Relaxed structures: P4/mbm V3B2(100) on Im-3m W(110)

5 cells of V3B2(100) on 12 of W(110), with [01-2] along [1-1-1]; the film is strained by +3.3% and −4.2% in the plane and +0.5% along its normal. The learned potential PET-MAD placed the film on the substrate, for up to three pairs of terminations. DFT then relaxed up to 6 Å on each side of the interface, with the rest of the substrate held and the rest of the film rigid, and the same atoms of each slab alone.

The interface (40 B, 60 V and 72 W atoms), relaxed in r2SCAN+rVV10:
172
Lattice="-8.2069 0 0 -1.8238 -10.3168 0 0 0 38.4" pbc="T T F"
W -9.118 -9.024 7.521
W -6.382 -9.024 7.521
W -3.647 -9.024 7.521
W -7.294 -6.445 7.521
W -4.559 -6.445 7.521
W -1.823 -6.445 7.521
W -8.206 -3.866 7.521
W -5.47 -3.866 7.521
W -2.735 -3.866 7.521
W -6.382 -1.287 7.521
W -3.647 -1.287 7.521
W -0.911 -1.287 7.521
W -10.029 -10.315 9.673
W -7.294 -10.315 9.673
W -4.558 -10.315 9.673
W -8.206 -7.736 9.673
W -5.47 -7.736 9.673
W -2.734 -7.736 9.673
W -9.118 -5.157 9.673
W -6.382 -5.157 9.673
W -3.646 -5.157 9.673
W -7.294 -2.578 9.673
W -4.558 -2.578 9.673
W -1.823 -2.578 9.673
W -9.119 -9.027 11.901
W -6.383 -9.027 11.901
W -3.647 -9.027 11.901
W -7.295 -6.448 11.901
W -4.559 -6.448 11.901
W -1.824 -6.448 11.901
W -8.207 -3.869 11.901
W -5.471 -3.869 11.901
W -2.736 -3.869 11.901
W -6.383 -1.29 11.901
W -3.647 -1.29 11.901
W -0.912 -1.29 11.901
W -7.296 -10.313 14.118
W -8.208 -7.737 14.142
W -5.471 -7.73 14.134
W -2.738 -7.731 14.133
W -6.389 -5.163 14.146
W -3.649 -5.155 14.135
W -0.914 -5.157 14.137
W -7.301 -2.583 14.126
W -4.562 -2.589 14.139
W -1.822 -2.585 14.139
W -2.738 -0.003 14.124
W -0.001 0 14.13
W -6.391 -9.004 16.344
W -3.636 -9.038 16.321
W -1.827 -6.45 16.339
W -6.398 -1.272 16.323
W -3.637 -1.302 16.32
W -9.124 -9.047 16.377
W -7.304 -6.455 16.409
W -4.576 -6.422 16.392
W -8.213 -3.875 16.36
W -5.464 -3.879 16.361
W -2.73 -3.879 16.426
W -0.92 -1.298 16.388
W -7.266 -2.482 18.436
W -7.259 -10.273 18.466
W -2.738 -7.804 18.482
W -2.751 -0.003 18.485
W -5.449 -7.721 18.574
W -9.087 -5.221 18.579
W -4.571 -2.519 18.565
W -8.262 -7.83 18.691
W -3.621 -5.159 18.675
W -6.37 -5.106 18.753
W -1.905 -2.59 18.769
W -0.134 -0.064 18.89
B -3.789 -9.002 20.127
B -3.973 -0.919 20.147
B -1.7 -6.847 20.194
B -5.97 -3.093 20.233
B -7.89 -4.917 20.431
V -6.013 -9.025 20.65
V -6.141 -0.853 20.644
V -4.006 -6.829 20.701
V -8.156 -2.772 20.703
V -1.919 -4.75 20.821
V -1.77 -8.895 21.222
V -7.912 -6.913 21.27
V -3.99 -2.879 21.314
V -2.006 -0.703 21.269
V -5.969 -4.901 21.468
B -8.029 -0.83 21.73
B -7.831 -9.146 21.813
B -1.821 -2.875 21.829
B -5.812 -7.101 21.887
B -3.799 -5.008 21.91
V -4.189 -8.657 22.365
V -2.179 -6.589 22.414
V -6.381 -2.495 22.412
V -4.372 -0.429 22.372
V -8.39 -4.524 22.491
B -2.561 -10.228 22.953
B -8.746 -8.196 22.995
B -2.754 -1.988 23.009
B -6.75 -6.173 23.073
B -4.728 -4.079 23.081
V -6.741 -0.099 23.44
V -6.555 -8.379 23.473
V -4.547 -6.305 23.506
V -2.537 -4.212 23.503
V -0.539 -2.124 23.463
V -2.437 -8.357 24.208
V -8.638 -6.309 24.236
V -6.626 -4.242 24.242
V -4.624 -2.169 24.226
V -2.623 -0.103 24.209
B -6.658 -10.276 24.628
B -4.649 -8.219 24.636
B -2.64 -6.145 24.646
B -6.835 -2.011 24.633
B -8.843 -4.065 24.659
V -8.301 -8.662 25.267
V -6.295 -6.602 25.287
V -4.285 -4.527 25.289
V -2.279 -2.452 25.271
V -0.273 -0.393 25.251
B -3.727 -9.111 25.914
B -1.721 -7.048 25.914
B -7.921 -4.985 25.914
B -5.915 -2.921 25.914
B -3.909 -0.858 25.914
V -5.938 -8.958 26.308
V -3.932 -6.894 26.308
V -1.926 -4.831 26.308
V -8.127 -2.768 26.308
V -6.12 -0.704 26.308
V -1.833 -8.958 27.098
V -8.034 -6.895 27.098
V -6.028 -4.832 27.098
V -4.021 -2.768 27.098
V -2.015 -0.705 27.098
B -7.833 -9.108 27.501
B -5.827 -7.045 27.501
B -3.821 -4.981 27.501
B -1.815 -2.918 27.501
B -8.015 -0.855 27.501
V -4.181 -8.665 28.127
V -2.174 -6.602 28.127
V -8.375 -4.538 28.127
V -6.369 -2.475 28.127
V -4.363 -0.412 28.127
B -2.579 -10.242 28.801
B -8.78 -8.179 28.801
B -6.773 -6.116 28.801
B -4.767 -4.052 28.801
B -2.761 -1.989 28.801
V -6.579 -8.325 29.178
V -4.573 -6.261 29.178
V -2.567 -4.198 29.178
V -0.561 -2.135 29.178
V -6.761 -0.071 29.178
V -2.467 -8.334 29.949
V -8.668 -6.271 29.949
V -6.661 -4.207 29.949
V -4.655 -2.144 29.949
V -2.649 -0.081 29.949
B -6.649 -10.275 30.241
B -4.643 -8.212 30.241
B -2.637 -6.148 30.241
B -8.838 -4.085 30.241
B -6.831 -2.022 30.241
V -8.15 -8.799 30.922
V -6.144 -6.736 30.922
V -4.138 -4.672 30.922
V -2.131 -2.609 30.922
V -0.125 -0.546 30.922

The strained slab of P4/mbm V3B2(100) alone (40 B and 60 V atoms), relaxed in r2SCAN+rVV10:
100
Lattice="-8.2069 0 0 -1.8238 -10.3168 0 0 0 24" pbc="T T F"
B -3.751 -9.106 6.698
B -1.745 -7.042 6.698
B -7.945 -4.979 6.698
B -5.939 -2.916 6.698
B -3.933 -0.852 6.698
V -5.859 -9.056 7.004
V -3.853 -6.993 7.004
V -1.846 -4.93 7.004
V -8.047 -2.866 7.004
V -6.041 -0.803 7.004
V -1.835 -8.965 7.657
V -8.035 -6.902 7.657
V -6.029 -4.839 7.657
V -4.023 -2.775 7.657
V -2.017 -0.712 7.657
B -7.819 -9.137 8.098
B -5.812 -7.074 8.098
B -3.806 -5.01 8.098
B -1.8 -2.947 8.098
B -8.001 -0.884 8.098
V -4.218 -8.643 8.775
V -2.211 -6.58 8.775
V -8.412 -4.516 8.775
V -6.406 -2.453 8.775
V -4.4 -0.39 8.775
B -2.571 -10.265 9.334
B -8.772 -8.201 9.334
B -6.766 -6.138 9.334
B -4.759 -4.075 9.334
B -2.753 -2.011 9.334
V -6.581 -8.336 9.801
V -4.575 -6.272 9.801
V -2.568 -4.209 9.801
V -0.562 -2.146 9.801
V -6.763 -0.082 9.801
V -2.454 -8.36 10.555
V -8.654 -6.297 10.555
V -6.648 -4.234 10.555
V -4.642 -2.17 10.555
V -2.636 -0.107 10.555
B -6.679 -10.258 10.978
B -4.673 -8.194 10.978
B -2.667 -6.131 10.978
B -8.868 -4.068 10.978
B -6.862 -2.004 10.978
V -8.319 -8.646 11.6
V -6.312 -6.583 11.6
V -4.306 -4.52 11.6
V -2.3 -2.456 11.6
V -0.294 -0.393 11.6
B -3.748 -9.104 12.243
B -1.742 -7.041 12.243
B -7.943 -4.977 12.243
B -5.936 -2.914 12.243
B -3.93 -0.851 12.243
V -5.959 -8.95 12.638
V -3.953 -6.887 12.638
V -1.947 -4.824 12.638
V -8.148 -2.76 12.638
V -6.142 -0.697 12.638
V -1.854 -8.951 13.428
V -8.055 -6.888 13.428
V -6.049 -4.824 13.428
V -4.043 -2.761 13.428
V -2.037 -0.698 13.428
B -7.854 -9.101 13.831
B -5.848 -7.037 13.831
B -3.842 -4.974 13.831
B -1.836 -2.911 13.831
B -8.037 -0.847 13.831
V -4.202 -8.658 14.457
V -2.196 -6.595 14.457
V -8.396 -4.531 14.457
V -6.39 -2.468 14.457
V -4.384 -0.405 14.457
B -2.6 -10.235 15.131
B -8.801 -8.172 15.131
B -6.795 -6.108 15.131
B -4.788 -4.045 15.131
B -2.782 -1.982 15.131
V -6.6 -8.318 15.508
V -4.594 -6.254 15.508
V -2.588 -4.191 15.508
V -0.582 -2.128 15.508
V -6.783 -0.064 15.508
V -2.488 -8.327 16.279
V -8.689 -6.263 16.279
V -6.683 -4.2 16.279
V -4.676 -2.137 16.279
V -2.67 -0.073 16.279
B -6.67 -10.268 16.571
B -4.664 -8.204 16.571
B -2.658 -6.141 16.571
B -8.859 -4.078 16.571
B -6.853 -2.014 16.571
V -8.171 -8.792 17.252
V -6.165 -6.729 17.252
V -4.159 -4.665 17.252
V -2.153 -2.602 17.252
V -0.146 -0.538 17.252

The interface (40 B, 60 V and 72 W atoms), relaxed in r2SCAN+rVV10:
172
Lattice="-8.2069 0 0 -1.8238 -10.3168 0 0 0 38.4" pbc="T T F"
W -9.118 -9.024 7.604
W -6.382 -9.024 7.604
W -3.647 -9.024 7.604
W -7.294 -6.445 7.604
W -4.559 -6.445 7.604
W -1.823 -6.445 7.604
W -8.206 -3.866 7.604
W -5.47 -3.866 7.604
W -2.735 -3.866 7.604
W -6.382 -1.287 7.604
W -3.647 -1.287 7.604
W -0.911 -1.287 7.604
W -10.029 -10.315 9.755
W -7.294 -10.315 9.755
W -4.558 -10.315 9.755
W -8.206 -7.736 9.755
W -5.47 -7.736 9.755
W -2.734 -7.736 9.755
W -9.118 -5.157 9.755
W -6.382 -5.157 9.755
W -3.646 -5.157 9.755
W -7.294 -2.578 9.755
W -4.558 -2.578 9.755
W -1.823 -2.578 9.755
W -9.119 -9.027 11.983
W -6.383 -9.027 11.983
W -3.647 -9.027 11.983
W -7.295 -6.448 11.983
W -4.559 -6.448 11.983
W -1.824 -6.448 11.983
W -8.207 -3.869 11.983
W -5.471 -3.869 11.983
W -2.736 -3.869 11.983
W -6.383 -1.29 11.983
W -3.647 -1.29 11.983
W -0.912 -1.29 11.983
W -10.027 -10.315 14.207
W -4.555 -10.315 14.223
W -8.211 -7.744 14.214
W -5.479 -7.742 14.225
W -2.728 -7.735 14.224
W -9.116 -5.161 14.218
W -6.389 -5.164 14.197
W -3.646 -5.163 14.216
W -7.299 -2.578 14.226
W -4.56 -2.58 14.21
W -1.818 -2.58 14.206
W -5.476 -0.004 14.22
W -9.119 -9.039 16.448
W -7.333 -6.459 16.422
W -4.551 -6.464 16.425
W -5.502 -3.881 16.403
W -2.704 -3.873 16.415
W -3.649 -1.278 16.418
W -0.893 -1.269 16.432
W -6.375 -9.05 16.478
W -3.64 -9.004 16.46
W -1.827 -6.433 16.499
W -8.204 -3.87 16.481
W -6.393 -1.292 16.492
W -6.425 -5.246 18.529
W -4.602 -2.666 18.515
W -1.771 -2.517 18.521
W -1.841 -10.272 18.596
W -8.211 -7.782 18.576
W -3.651 -5.118 18.614
W -4.626 -10.278 18.749
W -5.477 -7.776 18.657
W -2.748 -7.604 18.834
W -5.49 -0.125 18.829
W -0.966 -5.044 19.134
W -7.235 -2.657 19.283
V -5.244 -4.571 20.536
V -9.139 -8.991 20.574
B -3.187 -8.977 20.595
B -9.38 -6.813 20.606
V -7.181 -6.742 20.552
B -7.433 -4.564 20.63
V -3.159 -2.774 20.55
V -1.135 -0.874 20.596
B -5.38 -2.396 20.718
B -3.385 -0.594 20.829
V -6.752 -9.146 21.177
V -4.774 -7.072 21.178
V -2.8 -5.191 21.27
V -0.826 -3.104 21.342
V -6.991 -0.93 21.328
B -8.473 -7.609 22.045
B -2.302 -9.711 22.053
B -6.461 -5.482 22.071
B -4.463 -3.414 22.102
B -2.485 -1.426 22.132
V -2.494 -7.476 22.325
V -8.7 -5.378 22.327
V -4.495 -9.504 22.386
V -6.705 -3.26 22.356
V -4.693 -1.207 22.451
V -8.583 -9.508 23.221
V -6.582 -7.433 23.195
V -4.575 -5.377 23.199
V -2.573 -3.335 23.243
V -0.57 -1.267 23.257
B -4.38 -7.599 23.546
B -6.387 -9.636 23.571
B -2.376 -5.558 23.552
B -8.574 -3.483 23.586
B -6.575 -1.397 23.599
V -2.745 -9.214 24.226
V -8.948 -7.153 24.222
V -6.943 -5.077 24.233
V -4.934 -3.014 24.251
V -2.923 -0.949 24.26
B -7.299 -8.744 24.859
B -5.294 -6.693 24.852
B -3.294 -4.645 24.867
B -1.286 -2.58 24.886
B -7.484 -0.498 24.878
V -3.08 -6.865 25.239
V -1.074 -4.81 25.242
V -5.087 -8.91 25.25
V -7.276 -2.735 25.251
V -5.272 -0.656 25.264
V -9.193 -8.917 26.073
V -7.187 -6.853 26.073
V -5.181 -4.79 26.073
V -3.175 -2.727 26.073
V -1.169 -0.663 26.073
B -3.196 -8.762 26.469
B -1.19 -6.699 26.469
B -7.39 -4.635 26.469
B -5.384 -2.572 26.469
B -3.378 -0.508 26.469
V -6.836 -9.218 27.081
V -4.83 -7.155 27.081
V -2.824 -5.092 27.081
V -0.818 -3.028 27.081
V -7.019 -0.965 27.081
B -2.275 -9.667 27.745
B -8.475 -7.604 27.745
B -6.469 -5.54 27.745
B -4.463 -3.477 27.745
B -2.457 -1.414 27.745
V -4.472 -9.527 28.131
V -2.466 -7.463 28.131
V -8.666 -5.4 28.131
V -6.66 -3.337 28.131
V -4.654 -1.273 28.131
V -8.59 -9.512 28.907
V -6.584 -7.449 28.907
V -4.578 -5.386 28.907
V -2.572 -3.322 28.907
V -0.566 -1.259 28.907
B -6.344 -9.699 29.275
B -4.337 -7.636 29.275
B -2.331 -5.572 29.275
B -8.532 -3.509 29.275
B -6.526 -1.446 29.275
V -2.726 -9.217 30.06
V -8.927 -7.154 30.06
V -6.921 -5.09 30.06
V -4.915 -3.027 30.06
V -2.909 -0.964 30.06
B -7.253 -8.811 30.459
B -5.247 -6.747 30.459
B -3.241 -4.684 30.459
B -1.235 -2.621 30.459
B -7.435 -0.557 30.459
V -5.18 -8.823 30.854
V -3.174 -6.76 30.854
V -1.168 -4.697 30.854
V -7.369 -2.633 30.854
V -5.362 -0.57 30.854

The strained slab of P4/mbm V3B2(100) alone (40 B and 60 V atoms), relaxed in r2SCAN+rVV10:
100
Lattice="-8.2069 0 0 -1.8238 -10.3168 0 0 0 24" pbc="T T F"
V -9.25 -8.863 6.8
V -7.244 -6.8 6.8
V -5.238 -4.736 6.8
V -3.232 -2.673 6.8
V -1.226 -0.61 6.8
B -3.131 -8.835 7.181
B -9.332 -6.771 7.181
B -7.326 -4.708 7.181
B -5.319 -2.644 7.181
B -3.313 -0.581 7.181
V -6.846 -9.209 7.603
V -4.84 -7.146 7.603
V -2.833 -5.082 7.603
V -0.827 -3.019 7.603
V -7.028 -0.956 7.603
B -2.237 -9.709 8.394
B -8.438 -7.645 8.394
B -6.432 -5.582 8.394
B -4.426 -3.519 8.394
B -2.419 -1.455 8.394
V -4.501 -9.503 8.727
V -2.495 -7.44 8.727
V -8.695 -5.376 8.727
V -6.689 -3.313 8.727
V -4.683 -1.25 8.727
V -8.579 -9.527 9.529
V -6.573 -7.463 9.529
V -4.567 -5.4 9.529
V -2.56 -3.336 9.529
V -0.554 -1.273 9.529
B -6.385 -9.668 9.906
B -4.379 -7.604 9.906
B -2.373 -5.541 9.906
B -8.574 -3.478 9.906
B -6.567 -1.414 9.906
V -2.736 -9.219 10.567
V -8.937 -7.155 10.567
V -6.931 -5.092 10.567
V -4.925 -3.029 10.567
V -2.919 -0.965 10.567
B -7.299 -8.768 11.196
B -5.293 -6.704 11.196
B -3.287 -4.641 11.196
B -1.281 -2.578 11.196
B -7.481 -0.514 11.196
V -5.086 -8.929 11.579
V -3.079 -6.866 11.579
V -1.073 -4.803 11.579
V -7.274 -2.739 11.579
V -5.268 -0.676 11.579
V -9.192 -8.924 12.401
V -7.186 -6.861 12.401
V -5.18 -4.797 12.401
V -3.174 -2.734 12.401
V -1.168 -0.671 12.401
B -3.195 -8.769 12.797
B -1.189 -6.706 12.797
B -7.39 -4.643 12.797
B -5.383 -2.579 12.797
B -3.377 -0.516 12.797
V -6.835 -9.226 13.41
V -4.829 -7.162 13.41
V -2.823 -5.099 13.41
V -0.817 -3.036 13.41
V -7.018 -0.972 13.41
B -2.274 -9.675 14.074
B -8.474 -7.611 14.074
B -6.468 -5.548 14.074
B -4.462 -3.485 14.074
B -2.456 -1.421 14.074
V -4.471 -9.534 14.46
V -2.465 -7.471 14.46
V -8.665 -5.407 14.46
V -6.659 -3.344 14.46
V -4.653 -1.281 14.46
V -8.589 -9.52 15.236
V -6.583 -7.457 15.236
V -4.577 -5.393 15.236
V -2.571 -3.33 15.236
V -0.565 -1.266 15.236
B -6.343 -9.707 15.604
B -4.337 -7.643 15.604
B -2.33 -5.58 15.604
B -8.531 -3.517 15.604
B -6.525 -1.453 15.604
V -2.725 -9.225 16.389
V -8.926 -7.161 16.389
V -6.92 -5.098 16.389
V -4.914 -3.034 16.389
V -2.908 -0.971 16.389
B -7.252 -8.818 16.788
B -5.246 -6.755 16.788
B -3.24 -4.691 16.788
B -1.234 -2.628 16.788
B -7.434 -0.565 16.788
V -5.179 -8.831 17.183
V -3.173 -6.768 17.183
V -1.167 -4.704 17.183
V -7.368 -2.641 17.183
V -5.362 -0.578 17.183

The interface (40 B, 60 V and 72 W atoms), relaxed in r2SCAN+rVV10:
172
Lattice="-8.2069 0 0 -1.8238 -10.3168 0 0 0 38.4" pbc="T T F"
W -9.118 -9.024 7.551
W -6.382 -9.024 7.551
W -3.647 -9.024 7.551
W -7.294 -6.445 7.551
W -4.559 -6.445 7.551
W -1.823 -6.445 7.551
W -8.206 -3.866 7.551
W -5.47 -3.866 7.551
W -2.735 -3.866 7.551
W -6.382 -1.287 7.551
W -3.647 -1.287 7.551
W -0.911 -1.287 7.551
W -10.029 -10.315 9.702
W -7.294 -10.315 9.702
W -4.558 -10.315 9.702
W -8.206 -7.736 9.702
W -5.47 -7.736 9.702
W -2.734 -7.736 9.702
W -9.118 -5.157 9.702
W -6.382 -5.157 9.702
W -3.646 -5.157 9.702
W -7.294 -2.578 9.702
W -4.558 -2.578 9.702
W -1.823 -2.578 9.702
W -9.119 -9.027 11.93
W -6.383 -9.027 11.93
W -3.647 -9.027 11.93
W -7.295 -6.448 11.93
W -4.559 -6.448 11.93
W -1.824 -6.448 11.93
W -8.207 -3.869 11.93
W -5.471 -3.869 11.93
W -2.736 -3.869 11.93
W -6.383 -1.29 11.93
W -3.647 -1.29 11.93
W -0.912 -1.29 11.93
W -0.919 -5.161 14.14
W -8.208 -7.746 14.166
W -5.462 -7.739 14.156
W -2.742 -7.749 14.159
W -6.381 -5.16 14.162
W -3.649 -5.153 14.162
W -7.299 -2.577 14.154
W -4.558 -2.575 14.173
W -1.833 -2.571 14.17
W -5.466 -0.001 14.156
W -2.734 -0.005 14.182
W -0.009 0 14.17
W -1.828 -6.447 16.341
W -8.226 -3.853 16.322
W -6.397 -1.277 16.349
W -9.123 -9.032 16.41
W -6.378 -9.03 16.375
W -3.638 -9.049 16.421
W -7.288 -6.454 16.366
W -4.562 -6.432 16.399
W -5.457 -3.881 16.407
W -2.767 -3.877 16.427
W -3.616 -1.319 16.444
W -0.941 -1.28 16.462
W -9.066 -5.114 18.405
W -7.289 -2.509 18.429
W -5.496 -7.721 18.501
W -2.611 -7.65 18.509
W -5.447 -0.021 18.45
W -6.482 -5.108 18.646
W -4.624 -2.603 18.687
W -8.185 -7.677 18.838
W -2.68 -0.066 18.766
W -2.025 -2.74 18.9
W -1.885 -10.249 18.951
W -3.936 -5.204 18.964
V -6.245 -9.248 20.384
V -3.995 -7.628 20.443
V -1.968 -5.572 20.394
V -8.242 -3.401 20.388
V -6.382 -1.153 20.391
B -5.518 -5.932 20.682
B -3.523 -3.732 20.692
B -1.554 -1.617 20.798
B -9.701 -10.072 21.111
B -7.716 -7.939 21.072
V -5.791 -3.699 21.107
V -7.835 -5.756 21.226
V -3.827 -1.524 21.176
V -3.674 -9.818 21.435
V -1.655 -7.859 21.42
V -3.742 -5.686 22.073
V -1.726 -3.632 22.08
V -7.763 -9.862 22.226
V -5.724 -7.772 22.198
V -7.905 -1.642 22.197
B -5.56 -9.998 22.524
B -1.502 -5.886 22.544
B -7.683 -3.856 22.504
B -5.689 -1.781 22.485
B -3.52 -7.937 22.593
V -6.072 -5.42 23.076
V -4.073 -3.346 23.056
V -2.09 -1.285 23.099
V -1.904 -9.554 23.213
V -8.1 -7.48 23.186
B -6.455 -9.106 23.832
B -4.443 -7.011 23.81
B -2.444 -4.956 23.775
B -8.644 -2.93 23.794
B -6.629 -0.875 23.825
V -4.256 -9.254 24.215
V -2.241 -7.175 24.214
V -8.427 -5.135 24.178
V -6.414 -3.091 24.162
V -4.424 -1.015 24.176
V -8.348 -9.259 24.997
V -6.338 -7.186 24.983
V -4.334 -5.116 24.966
V -2.332 -3.062 24.962
V -0.323 -1.014 24.982
B -2.357 -9.098 25.397
B -8.55 -7.032 25.387
B -6.538 -4.974 25.363
B -4.536 -2.915 25.358
B -2.534 -0.857 25.368
V -5.99 -9.556 26.024
V -3.984 -7.493 26.024
V -1.978 -5.429 26.024
V -8.179 -3.366 26.024
V -6.173 -1.303 26.024
B -9.632 -10.009 26.645
B -7.625 -7.946 26.645
B -5.619 -5.882 26.645
B -3.613 -3.819 26.645
B -1.607 -1.756 26.645
V -3.645 -9.848 27.056
V -1.639 -7.785 27.056
V -7.839 -5.721 27.056
V -5.833 -3.658 27.056
V -3.827 -1.594 27.056
V -7.729 -9.865 27.824
V -5.723 -7.802 27.824
V -3.717 -5.738 27.824
V -1.71 -3.675 27.824
V -7.911 -1.612 27.824
B -5.528 -10.01 28.29
B -3.522 -7.947 28.29
B -1.516 -5.883 28.29
B -7.716 -3.82 28.29
B -5.71 -1.757 28.29
V -1.889 -9.553 28.835
V -8.09 -7.49 28.835
V -6.084 -5.427 28.835
V -4.078 -3.363 28.835
V -2.071 -1.3 28.835
B -6.489 -9.062 29.515
B -4.483 -6.999 29.515
B -2.477 -4.936 29.515
B -8.677 -2.872 29.515
B -6.671 -0.809 29.515
V -4.268 -9.231 29.958
V -2.262 -7.168 29.958
V -8.463 -5.104 29.958
V -6.457 -3.041 29.958
V -4.45 -0.978 29.958
V -8.43 -9.169 30.625
V -6.424 -7.105 30.625
V -4.418 -5.042 30.625
V -2.412 -2.979 30.625
V -0.406 -0.915 30.625
B -2.325 -9.124 30.885
B -8.525 -7.061 30.885
B -6.519 -4.997 30.885
B -4.513 -2.934 30.885
B -2.507 -0.871 30.885

The strained slab of P4/mbm V3B2(100) alone (40 B and 60 V atoms), relaxed in r2SCAN+rVV10:
100
Lattice="-8.2069 0 0 -1.8238 -10.3168 0 0 0 24" pbc="T T F"
V -6.071 -9.495 6.739
V -4.065 -7.432 6.739
V -2.059 -5.369 6.739
V -8.26 -3.306 6.739
V -6.254 -1.242 6.739
B -9.62 -10.039 7.395
B -7.614 -7.976 7.395
B -5.607 -5.912 7.395
B -3.601 -3.849 7.395
B -1.595 -1.786 7.395
V -3.618 -9.886 7.711
V -1.612 -7.823 7.711
V -7.812 -5.76 7.711
V -5.806 -3.696 7.711
V -3.8 -1.633 7.711
V -7.707 -9.9 8.469
V -5.7 -7.836 8.469
V -3.694 -5.773 8.469
V -1.688 -3.71 8.469
V -7.889 -1.646 8.469
B -5.512 -10.04 8.872
B -3.506 -7.976 8.872
B -1.5 -5.913 8.872
B -7.701 -3.85 8.872
B -5.694 -1.786 8.872
V -1.899 -9.559 9.53
V -8.1 -7.496 9.53
V -6.094 -5.432 9.53
V -4.088 -3.369 9.53
V -2.081 -1.305 9.53
B -6.449 -9.119 10.168
B -4.443 -7.056 10.168
B -2.437 -4.992 10.168
B -8.638 -2.929 10.168
B -6.632 -0.866 10.168
V -4.243 -9.269 10.561
V -2.237 -7.205 10.561
V -8.438 -5.142 10.561
V -6.431 -3.079 10.561
V -4.425 -1.015 10.561
V -8.341 -9.274 11.342
V -6.335 -7.211 11.342
V -4.329 -5.148 11.342
V -2.322 -3.084 11.342
V -0.316 -1.021 11.342
B -2.347 -9.117 11.748
B -8.548 -7.054 11.748
B -6.542 -4.99 11.748
B -4.536 -2.927 11.748
B -2.529 -0.864 11.748
V -5.985 -9.575 12.392
V -3.979 -7.511 12.392
V -1.973 -5.448 12.392
V -8.174 -3.385 12.392
V -6.168 -1.321 12.392
B -9.627 -10.028 13.013
B -7.621 -7.964 13.013
B -5.614 -5.901 13.013
B -3.608 -3.838 13.013
B -1.602 -1.774 13.013
V -3.64 -9.867 13.424
V -1.634 -7.803 13.424
V -7.835 -5.74 13.424
V -5.829 -3.676 13.424
V -3.822 -1.613 13.424
V -7.724 -9.884 14.192
V -5.718 -7.82 14.192
V -3.712 -5.757 14.192
V -1.706 -3.694 14.192
V -7.907 -1.63 14.192
B -5.523 -10.029 14.658
B -3.517 -7.965 14.658
B -1.511 -5.902 14.658
B -7.712 -3.839 14.658
B -5.706 -1.775 14.658
V -1.884 -9.572 15.203
V -8.085 -7.509 15.203
V -6.079 -5.445 15.203
V -4.073 -3.382 15.203
V -2.067 -1.319 15.203
B -6.484 -9.081 15.883
B -4.478 -7.018 15.883
B -2.472 -4.954 15.883
B -8.672 -2.891 15.883
B -6.666 -0.828 15.883
V -4.263 -9.25 16.326
V -2.257 -7.187 16.326
V -8.458 -5.123 16.326
V -6.452 -3.06 16.326
V -4.446 -0.996 16.326
V -8.425 -9.187 16.993
V -6.419 -7.124 16.993
V -4.413 -5.061 16.993
V -2.407 -2.997 16.993
V -0.401 -0.934 16.993
B -2.32 -9.143 17.253
B -8.521 -7.08 17.253
B -6.514 -5.016 17.253
B -4.508 -2.953 17.253
B -2.502 -0.889 17.253
